Relaxed surfaces of Ca3ZnO4 (P63mc)

Miller indices refer to the conventional cell with roughly a = 7.6 Å, c = 4.8 Å. A slab's termination, or an adsorbate's site, needn't be the most stable one. Unless it was free, the lattice is the bulk crystal's, which may come from another functional.

A (0001) slab (18 Ca, 24 O and 6 Zn atoms), relaxed in r2SCAN with the first 16 atoms held:
48
Lattice="7.6496 0 0 -3.8248 6.6248 0 0 0 27.3057" pbc="T T F"
Zn 3.825 2.208 12.292
Ca 0 2.279 12.43
Ca -1.851 5.485 12.43
Ca 1.851 5.485 12.43
O 2.046 1.181 12.468
O 5.603 1.181 12.468
O 3.825 4.262 12.468
O 0 4.417 12.623
Zn 0 4.417 14.682
Ca 1.974 1.14 14.821
Ca 5.676 1.14 14.821
Ca 3.825 4.346 14.821
O 0 2.363 14.859
O -1.779 5.443 14.859
O 1.779 5.443 14.859
O 3.825 2.208 15.014
Ca 0 2.243 7.691
O 0 4.417 7.689
Ca -1.882 5.503 7.691
Ca 1.882 5.503 7.691
O 2.064 1.192 7.76
O 5.585 1.192 7.76
O 3.825 4.241 7.76
Zn 3.825 2.208 7.898
Zn 0 4.417 9.884
O 0 2.38 10.013
O -1.764 5.435 10.013
O 1.764 5.435 10.013
Ca 1.959 1.131 10.095
Ca 5.691 1.131 10.095
O 3.825 2.208 10.11
Ca 3.825 4.363 10.095
O 2.024 1.168 17.214
O 5.626 1.168 17.214
Ca 0 2.277 17.207
O 3.825 4.288 17.214
O 0 4.417 17.201
Ca -1.853 5.486 17.207
Ca 1.853 5.486 17.207
Zn 3.825 2.208 17.258
Zn 0 4.417 19.37
O 3.825 2.208 19.508
O 0 2.377 19.524
O -1.766 5.436 19.524
O 1.766 5.436 19.524
Ca 1.948 1.125 19.557
Ca 5.702 1.125 19.557
Ca 3.825 4.376 19.557

A (10-10) slab (12 Ca, 16 O and 4 Zn atoms), relaxed in r2SCAN:
32
Lattice="4.7815 0 0 0 7.6496 0 0 0 25.9904" pbc="T T F"
O 0.074 1.774 7.644
Ca 2.418 1.867 7.583
Ca 2.418 5.782 7.583
O 0.074 5.876 7.644
O 2.577 0 8.566
Zn 4.707 0 8.566
Ca 0.03 3.825 8.64
O 2.454 3.825 8.724
O 0.055 0 10.663
Ca 2.418 0 10.723
O 0.224 3.825 10.787
Zn 2.27 3.825 10.811
O 2.454 2.049 11.81
O 2.454 5.601 11.81
Ca 0.023 1.973 11.854
Ca 0.023 5.677 11.854
Ca 2.414 1.973 14.136
Ca 2.414 5.677 14.136
O 0.063 2.049 14.181
O 0.063 5.601 14.181
O 2.614 3.825 15.203
Zn 4.661 3.825 15.179
Ca 0.027 0 15.268
O 2.446 0 15.327
O 0.064 3.825 17.266
O 0.187 0 17.424
Zn 2.316 0 17.424
Ca 2.421 3.825 17.35
O 2.465 1.774 18.346
O 2.465 5.876 18.346
Ca 0.027 1.867 18.408
Ca 0.027 5.782 18.408

A (11-20) slab (18 Ca, 24 O and 6 Zn atoms), relaxed in r2SCAN with the first 16 atoms held:
48
Lattice="4.7815 0 0 0 13.2495 0 0 0 24.7157" pbc="T T F"
O 2.611 2.208 11.335
Zn 4.67 2.208 11.335
O 0.065 4.262 11.335
Ca 2.418 4.346 11.335
Ca 0.027 8.904 11.335
O 2.455 8.987 11.335
O 0.22 11.041 11.335
Zn 2.279 11.041 11.335
O 0.065 1.181 13.113
O 2.455 12.068 13.113
Ca 2.418 1.14 13.186
Ca 0.027 12.11 13.186
Ca 0.027 5.485 13.309
Ca 2.418 7.764 13.309
O 2.455 5.443 13.381
O 0.065 7.806 13.381
Ca 0.016 2.205 7.434
Ca 2.407 11.044 7.434
O 0.312 4.282 7.542
O 2.702 8.967 7.542
O 2.495 2.239 7.555
O 0.105 11.01 7.555
Zn 2.196 4.083 7.933
Zn 4.587 9.167 7.933
O 2.461 5.433 9.307
Ca 0.003 5.48 9.283
O 0.07 7.816 9.307
Ca 2.394 7.769 9.283
Ca 2.424 1.1 9.499
O 0.071 1.21 9.533
O 2.462 12.039 9.533
Ca 0.034 12.15 9.499
Ca 0.03 2.274 15.135
Ca 2.421 10.976 15.135
O 2.452 2.374 15.176
O 0.212 4.436 15.191
Zn 2.288 4.444 15.18
O 2.603 8.813 15.191
Zn 4.679 8.805 15.18
O 0.062 10.875 15.176
O 2.471 5.489 16.898
O 0.08 7.761 16.898
O 0.047 1.055 17.046
Ca 0.034 5.525 17.004
Ca 2.425 7.725 17.004
O 2.438 12.194 17.046
Ca 2.434 1.153 17.098
Ca 0.043 12.097 17.098
